Relaxed structures: P-421m BaSe3(100) on F-43m ZnTe(110)

5 cells of BaSe3(100) on 6 of ZnTe(110), with [010] along [1-1-2]; the film is strained by +2.0% and −0.3% in the plane and −0.9% along its normal. The learned potential PET-MAD placed the film on the substrate, for up to three pairs of terminations. DFT then relaxed up to 6 Å on each side of the interface, with the rest of the substrate held and the rest of the film rigid, and the same atoms of each slab alone.

The interface (35 Ba, 105 Se, 54 Te and 54 Zn atoms), relaxed in r2SCAN+rVV10:
248
Lattice="4.303 6.0853 0 -17.2119 12.1707 0 0 0 57.6" pbc="T T F"
Te -2.155 4.4 6.808
Te 2.148 4.4 6.808
Te -10.761 10.485 6.808
Te -6.458 10.485 6.808
Te -2.155 10.485 6.808
Te -10.761 16.57 6.808
Zn -4.308 5.62 7.537
Zn -0.005 5.62 7.537
Zn -12.914 11.705 7.537
Zn -8.611 11.705 7.537
Zn -4.308 11.705 7.537
Zn -12.914 17.79 7.537
Zn -2.153 3.059 9.069
Zn 2.15 3.059 9.069
Zn -10.759 9.144 9.069
Zn -6.456 9.144 9.069
Zn -2.153 9.144 9.069
Zn -10.759 15.23 9.069
Te -0.003 1.528 9.174
Te -8.609 7.613 9.174
Te -4.306 7.613 9.174
Te -0.003 7.614 9.174
Te -12.912 13.699 9.174
Te -8.609 13.699 9.174
Te -2.151 4.547 11.277
Te 2.152 4.547 11.277
Zn -4.302 6.075 11.321
Zn 0.001 6.075 11.321
Te -10.757 10.633 11.277
Te -6.454 10.633 11.277
Te -2.151 10.633 11.277
Zn -12.908 12.16 11.321
Zn -8.605 12.16 11.321
Zn -4.302 12.16 11.321
Te -10.757 16.718 11.277
Zn -12.908 18.245 11.321
Te 0 1.521 13.444
Zn -2.151 3.043 13.444
Zn 2.151 3.043 13.444
Te -8.606 7.607 13.444
Te -4.303 7.607 13.444
Te 0 7.607 13.444
Zn -10.757 9.128 13.444
Zn -6.455 9.128 13.444
Zn -2.151 9.128 13.444
Te -12.909 13.692 13.444
Te -8.606 13.692 13.444
Zn -10.758 15.213 13.444
Zn 0 0 15.595
Te -6.454 4.564 15.595
Te -2.151 4.564 15.595
Te 2.151 4.564 15.595
Zn -8.606 6.085 15.595
Zn -4.303 6.085 15.595
Zn 0 6.085 15.595
Te -15.06 10.649 15.595
Te -10.758 10.649 15.595
Te -6.454 10.649 15.595
Zn -12.909 12.171 15.595
Zn -8.606 12.171 15.595
Te 0 1.521 17.747
Zn -2.151 3.043 17.747
Zn 2.152 3.043 17.747
Te -8.606 7.607 17.747
Te -4.303 7.607 17.747
Te 0 7.607 17.747
Zn -10.757 9.128 17.747
Zn -6.455 9.128 17.747
Zn -2.151 9.128 17.747
Te -12.909 13.692 17.747
Te -8.606 13.692 17.747
Zn -10.758 15.213 17.747
Te -6.481 10.692 19.842
Zn -4.299 12.152 19.842
Te -2.157 4.521 19.889
Te -6.439 4.592 19.907
Te 2.194 4.64 19.861
Zn -4.259 6.067 19.857
Zn -0.032 6.087 19.907
Te -10.827 10.619 19.917
Zn -17.15 12.223 19.911
Zn -8.688 12.168 19.923
Te -15.027 10.651 19.978
Zn -12.911 12.246 19.973
Te 0.059 1.797 21.923
Te -8.613 7.714 21.887
Zn -6.34 9.06 21.873
Te -4.199 7.626 21.953
Zn -10.921 9.05 22.041
Zn -2.326 3.063 22.084
Te -0.156 7.598 22.068
Zn -14.93 15.373 22.071
Zn -2.154 9.3 22.165
Te -8.7 13.528 22.186
Te -12.848 13.763 22.182
Zn -10.691 15.296 22.233
Zn -4.248 11.851 23.491
Zn -16.934 12.067 23.584
Te 2.168 5.099 23.894
Zn -0.412 5.902 24.084
Te -6.28 10.436 24.075
Zn -8.653 11.596 24.053
Zn -4.228 6.297 24.208
Te -2.44 4.311 24.318
Te -10.847 10.197 24.338
Zn -12.562 12.207 24.329
Te -6.4 4.742 24.407
Te -14.902 10.788 24.441
Se -4.258 8.115 25.964
Se -11.659 13.595 26.241
Se 2.555 3.84 26.268
Se -0.65 6.568 26.441
Se -8.259 11.868 26.518
Se -7.725 9.614 27.093
Ba -4.947 11.663 27.504
Se -0.39 4.423 27.603
Se -4.032 6.524 27.686
Ba -1.317 9.462 27.721
Ba -8.078 14.699 27.737
Ba 2.176 6.927 27.848
Se -11.113 11.847 27.771
Ba -11.757 16.739 27.867
Se -14.332 14.046 27.998
Se -9.269 8.859 28.764
Se -2.406 3.969 28.905
Se -6.108 6.402 28.866
Se 0.787 1.595 29.067
Se -12.951 11.263 29.181
Se -3.995 9.502 29.791
Se -7.364 12.019 29.83
Se 2.919 4.585 29.932
Se -0.508 7.112 29.89
Se -10.765 14.346 29.858
Ba -3.541 6.342 31.193
Ba -6.967 8.806 31.231
Se -4.202 11.444 31.211
Se -7.647 13.918 31.239
Ba -0.094 3.948 31.253
Se 2.65 6.542 31.314
Se -0.782 9.027 31.282
Ba -10.397 11.274 31.264
Ba -13.901 13.686 31.25
Se -11.112 16.245 31.295
Se 0.274 0.883 32.63
Se -3.168 3.317 32.63
Se -6.611 5.751 32.63
Se -10.053 8.186 32.63
Se -13.496 10.62 32.63
Se 2.505 3.87 33.469
Se -0.938 6.304 33.469
Se -4.38 8.738 33.469
Se -7.822 11.172 33.469
Se -11.265 13.607 33.469
Se -0.724 4.379 34.857
Se -4.167 6.813 34.857
Ba 2.061 6.993 34.862
Se -7.609 9.247 34.857
Ba -1.381 9.427 34.862
Se -11.052 11.681 34.857
Ba -4.823 11.861 34.862
Se -14.494 14.115 34.857
Ba -8.266 14.295 34.862
Ba -11.708 16.729 34.862
Se 0.829 1.547 36.251
Se -2.613 3.982 36.251
Se -6.056 6.416 36.251
Se -9.498 8.85 36.251
Se -12.94 11.284 36.251
Se 2.901 4.647 37.095
Se -0.542 7.081 37.095
Se -3.984 9.515 37.095
Se -7.426 11.949 37.095
Se -10.869 14.383 37.095
Ba -0.096 3.959 38.482
Ba -3.539 6.393 38.482
Se 2.687 6.575 38.48
Ba -6.981 8.828 38.482
Se -0.756 9.009 38.48
Ba -10.423 11.262 38.482
Se -4.198 11.444 38.48
Ba -13.866 13.696 38.482
Se -7.64 13.878 38.48
Se -11.083 16.312 38.48
Se 0.274 0.883 39.875
Se -3.168 3.317 39.875
Se -6.611 5.751 39.875
Se -10.053 8.186 39.875
Se -13.496 10.62 39.875
Se 2.505 3.87 40.714
Se -0.938 6.304 40.714
Se -4.38 8.738 40.714
Se -7.822 11.172 40.714
Se -11.265 13.607 40.714
Se -0.724 4.379 42.102
Se -4.167 6.813 42.102
Ba 2.061 6.993 42.107
Se -7.609 9.247 42.102
Ba -1.381 9.427 42.107
Se -11.052 11.681 42.102
Ba -4.823 11.861 42.107
Se -14.494 14.115 42.102
Ba -8.266 14.295 42.107
Ba -11.708 16.729 42.107
Se 0.829 1.547 43.496
Se -2.613 3.982 43.496
Se -6.056 6.416 43.496
Se -9.498 8.85 43.496
Se -12.94 11.284 43.496
Se 2.901 4.647 44.34
Se -0.542 7.081 44.34
Se -3.984 9.515 44.34
Se -7.426 11.949 44.34
Se -10.869 14.383 44.34
Se 2.656 6.605 45.656
Se -0.787 9.039 45.656
Se -4.229 11.473 45.656
Se -7.671 13.908 45.656
Se -11.114 16.342 45.656
Ba -0.09 4.018 45.755
Ba -3.533 6.452 45.755
Ba -6.975 8.886 45.755
Ba -10.418 11.32 45.755
Ba -13.86 13.755 45.755
Se 0.271 0.932 47.029
Se -3.171 3.366 47.029
Se -6.614 5.8 47.029
Se -10.056 8.235 47.029
Se -13.499 10.669 47.029
Se 2.404 3.791 48.149
Se -1.038 6.225 48.149
Se -4.48 8.659 48.149
Se -7.923 11.093 48.149
Se -11.365 13.527 48.149
Ba 2.082 7.086 49.092
Ba -1.36 9.521 49.092
Ba -4.803 11.955 49.092
Ba -8.245 14.389 49.092
Ba -11.688 16.823 49.092
Se -0.883 4.216 49.51
Se -4.325 6.65 49.51
Se -7.768 9.084 49.51
Se -11.21 11.518 49.51
Se -14.652 13.952 49.51
Se 0.637 1.346 50.797
Se -2.805 3.78 50.797
Se -6.248 6.214 50.797
Se -9.69 8.648 50.797
Se -13.133 11.082 50.797

The strained slab of P-421m BaSe3(100) alone (35 Ba and 105 Se atoms), relaxed in r2SCAN+rVV10:
140
Lattice="4.303 6.0853 0 -17.2119 12.1707 0 0 0 38.4" pbc="T T F"
Se 2.626 4.229 6.913
Se -0.817 6.662 6.914
Se -4.259 9.096 6.914
Se -7.701 11.53 6.914
Se -11.143 13.965 6.913
Se -0.543 4.695 8.182
Se -3.985 7.129 8.182
Se -7.427 9.563 8.182
Se -10.87 11.998 8.181
Se -14.313 14.432 8.181
Ba 2.018 7.061 8.583
Ba -1.424 9.495 8.584
Ba -4.867 11.929 8.584
Ba -8.309 14.363 8.583
Ba -11.752 16.797 8.583
Se 0.938 1.767 9.54
Se -2.504 4.201 9.54
Se -5.946 6.635 9.54
Se -9.389 9.069 9.54
Se -12.831 11.503 9.54
Se 2.914 4.743 10.65
Se -0.528 7.177 10.65
Se -3.971 9.611 10.65
Se -7.413 12.046 10.65
Se -10.855 14.48 10.65
Ba -0.117 4.032 11.909
Ba -3.559 6.466 11.909
Ba -7.001 8.9 11.909
Ba -10.444 11.334 11.909
Ba -13.886 13.768 11.908
Se 2.663 6.684 12.022
Se -0.779 9.118 12.022
Se -4.222 11.552 12.022
Se -7.664 13.987 12.022
Se -11.106 16.421 12.022
Se 0.292 0.992 13.344
Se -3.15 3.426 13.344
Se -6.593 5.86 13.344
Se -10.035 8.294 13.344
Se -13.477 10.728 13.344
Se 2.523 3.979 14.183
Se -0.919 6.413 14.183
Se -4.362 8.847 14.183
Se -7.804 11.281 14.183
Se -11.246 13.715 14.183
Se -0.706 4.487 15.571
Se -4.149 6.921 15.571
Ba 2.08 7.101 15.576
Se -7.591 9.356 15.571
Ba -1.363 9.535 15.576
Se -11.033 11.79 15.571
Ba -4.805 11.969 15.576
Se -14.476 14.224 15.571
Ba -8.247 14.403 15.576
Ba -11.69 16.838 15.576
Se 0.847 1.656 16.965
Se -2.595 4.09 16.965
Se -6.037 6.524 16.965
Se -9.48 8.958 16.965
Se -12.922 11.393 16.965
Se 2.919 4.755 17.809
Se -0.523 7.19 17.809
Se -3.966 9.624 17.809
Se -7.408 12.058 17.809
Se -10.85 14.492 17.809
Ba -0.078 4.068 19.195
Ba -3.52 6.502 19.195
Se 2.705 6.684 19.194
Ba -6.963 8.936 19.195
Se -0.737 9.118 19.194
Ba -10.405 11.37 19.195
Se -4.18 11.552 19.194
Ba -13.848 13.804 19.195
Se -7.622 13.986 19.194
Se -11.064 16.42 19.194
Se 0.292 0.992 20.589
Se -3.15 3.426 20.589
Se -6.593 5.86 20.589
Se -10.035 8.294 20.589
Se -13.477 10.728 20.589
Se 2.523 3.979 21.428
Se -0.919 6.413 21.428
Se -4.362 8.847 21.428
Se -7.804 11.281 21.428
Se -11.246 13.715 21.428
Se -0.706 4.487 22.816
Se -4.149 6.921 22.816
Ba 2.08 7.101 22.821
Se -7.591 9.356 22.816
Ba -1.363 9.535 22.821
Se -11.033 11.79 22.816
Ba -4.805 11.969 22.821
Se -14.476 14.224 22.816
Ba -8.247 14.403 22.821
Ba -11.69 16.838 22.821
Se 0.847 1.656 24.21
Se -2.595 4.09 24.21
Se -6.037 6.524 24.21
Se -9.48 8.958 24.21
Se -12.922 11.393 24.21
Se 2.919 4.755 25.053
Se -0.523 7.19 25.053
Se -3.966 9.624 25.053
Se -7.408 12.058 25.053
Se -10.85 14.492 25.053
Se 2.674 6.714 26.37
Se -0.769 9.148 26.37
Se -4.211 11.582 26.37
Se -7.653 14.016 26.37
Se -11.096 16.45 26.37
Ba -0.072 4.127 26.469
Ba -3.515 6.561 26.469
Ba -6.957 8.995 26.469
Ba -10.399 11.429 26.469
Ba -13.842 13.863 26.469
Se 0.289 1.041 27.743
Se -3.153 3.475 27.743
Se -6.596 5.909 27.743
Se -10.038 8.343 27.743
Se -13.48 10.777 27.743
Se 2.423 3.899 28.862
Se -1.02 6.333 28.862
Se -4.462 8.768 28.862
Se -7.904 11.202 28.862
Se -11.347 13.636 28.862
Ba 2.1 7.195 29.806
Ba -1.342 9.629 29.806
Ba -4.785 12.063 29.806
Ba -8.227 14.497 29.806
Ba -11.669 16.931 29.806
Se -0.865 4.324 30.224
Se -4.307 6.758 30.224
Se -7.749 9.193 30.224
Se -11.192 11.627 30.224
Se -14.634 14.061 30.224
Se 0.655 1.454 31.511
Se -2.787 3.888 31.511
Se -6.23 6.322 31.511
Se -9.672 8.757 31.511
Se -13.114 11.191 31.511
